Relaxed structures from a DFT study of O2 adsorbed on Al/Ir-terminated IrAl(110)

They can include metastable forms and reference structures, such as a clean host or a free molecule. Learned potentials proposed many of the starting structures, and made any amorphous part.

A slab (Al32Ir32O2), relaxed in rev-vdW-DF2 with the first 32 atoms held:
66
Lattice="10.4141 0 0 -3.4714 9.8185 0 0 0 22.5" pbc="T T F"
Ir 0.868 1.227 6
Al 3.471 1.227 6
Ir 6.075 1.227 6
Al 8.678 1.227 6
Al 0 3.682 6
Ir 2.603 3.682 6
Al 5.207 3.682 6
Ir 7.81 3.682 6
Ir -0.868 6.136 6
Al 1.736 6.136 6
Ir 4.339 6.136 6
Al 6.943 6.136 6
Al -1.736 8.591 6
Ir 0.868 8.591 6
Al 3.471 8.591 6
Ir 6.075 8.591 6
Al 0 0 8.126
Ir 2.603 0 8.126
Al 5.207 0 8.126
Ir 7.81 0 8.126
Ir -0.868 2.455 8.126
Al 1.736 2.455 8.126
Ir 4.339 2.455 8.126
Al 6.943 2.455 8.126
Al -1.736 4.909 8.126
Ir 0.868 4.909 8.126
Al 3.471 4.909 8.126
Ir 6.075 4.909 8.126
Ir -2.603 7.364 8.126
Al 0 7.364 8.126
Ir 2.603 7.364 8.126
Al 5.207 7.364 8.126
Ir 0.875 1.216 10.197
Ir 6.062 1.235 10.192
Al 8.685 1.227 10.227
Ir 2.616 3.679 10.196
Ir 7.798 3.673 10.196
Al 1.738 6.13 10.227
Ir 4.361 6.142 10.247
Ir -0.864 6.152 10.196
Ir 0.856 8.601 10.192
Ir 6.077 8.569 10.247
Al 3.471 1.227 10.258
Al 0.007 3.677 10.281
Al 5.213 3.687 10.307
Al 6.952 6.13 10.254
Al -1.739 8.584 10.307
Al 3.459 8.6 10.283
Ir 7.812 0.102 12.247
Ir 2.508 7.328 12.247
Ir 2.622 0.027 12.285
Ir 4.32 2.428 12.286
Ir 9.55 2.388 12.265
Ir 0.932 4.928 12.265
Ir 6.244 4.919 12.332
Ir 7.857 7.2 12.332
Al 1.715 2.469 12.526
Al -1.585 4.803 12.469
Al 3.533 4.887 12.492
Al -3.43 9.767 12.492
Al 1.758 9.802 12.518
Al 6.922 2.487 12.557
Al -0.038 7.373 12.557
Al 4.986 7.52 12.6
O 6.603 6.376 13.929
O 5.439 7.201 14.305

A slab (Al32Ir32O2), relaxed in rev-vdW-DF2 with the first 32 atoms held:
66
Lattice="10.4141 0 0 -3.4714 9.8185 0 0 0 22.5" pbc="T T F"
Ir 0.868 1.227 6
Al 3.471 1.227 6
Ir 6.075 1.227 6
Al 8.678 1.227 6
Al 0 3.682 6
Ir 2.603 3.682 6
Al 5.207 3.682 6
Ir 7.81 3.682 6
Ir -0.868 6.136 6
Al 1.736 6.136 6
Ir 4.339 6.136 6
Al 6.943 6.136 6
Al -1.736 8.591 6
Ir 0.868 8.591 6
Al 3.471 8.591 6
Ir 6.075 8.591 6
Al 0 0 8.126
Ir 2.603 0 8.126
Al 5.207 0 8.126
Ir 7.81 0 8.126
Ir -0.868 2.455 8.126
Al 1.736 2.455 8.126
Ir 4.339 2.455 8.126
Al 6.943 2.455 8.126
Al -1.736 4.909 8.126
Ir 0.868 4.909 8.126
Al 3.471 4.909 8.126
Ir 6.075 4.909 8.126
Ir -2.603 7.364 8.126
Al 0 7.364 8.126
Ir 2.603 7.364 8.126
Al 5.207 7.364 8.126
Ir 0.862 1.212 10.209
Ir 6.084 1.246 10.227
Al 0 3.671 10.217
Ir 2.603 3.682 10.21
Al 5.207 3.692 10.217
Ir -0.877 6.117 10.227
Ir 4.346 6.151 10.209
Al -1.73 8.592 10.223
Ir 0.868 8.591 10.197
Al 3.465 8.59 10.223
Ir 6.075 8.591 10.192
Al 3.481 1.236 10.302
Al 8.696 1.216 10.3
Ir 7.81 3.682 10.279
Al 1.726 6.127 10.302
Al 6.925 6.148 10.3
Ir -0.683 2.464 12.295
Ir 4.345 2.611 12.29
Ir 0.863 4.753 12.29
Ir 5.89 4.899 12.295
Ir 2.604 7.423 12.275
Ir -2.571 7.483 12.269
Ir 4.307 9.699 12.269
Ir -0.869 9.759 12.275
Al 5.169 0.041 12.494
Al 10.377 0.032 12.543
Al 7.183 2.256 12.512
Al 1.874 2.363 12.519
Al 3.333 5 12.519
Al 8.438 5.108 12.512
Al 0.038 7.323 12.494
Al 5.244 7.332 12.543
O 6.053 3.15 13.533
O -0.846 4.213 13.533
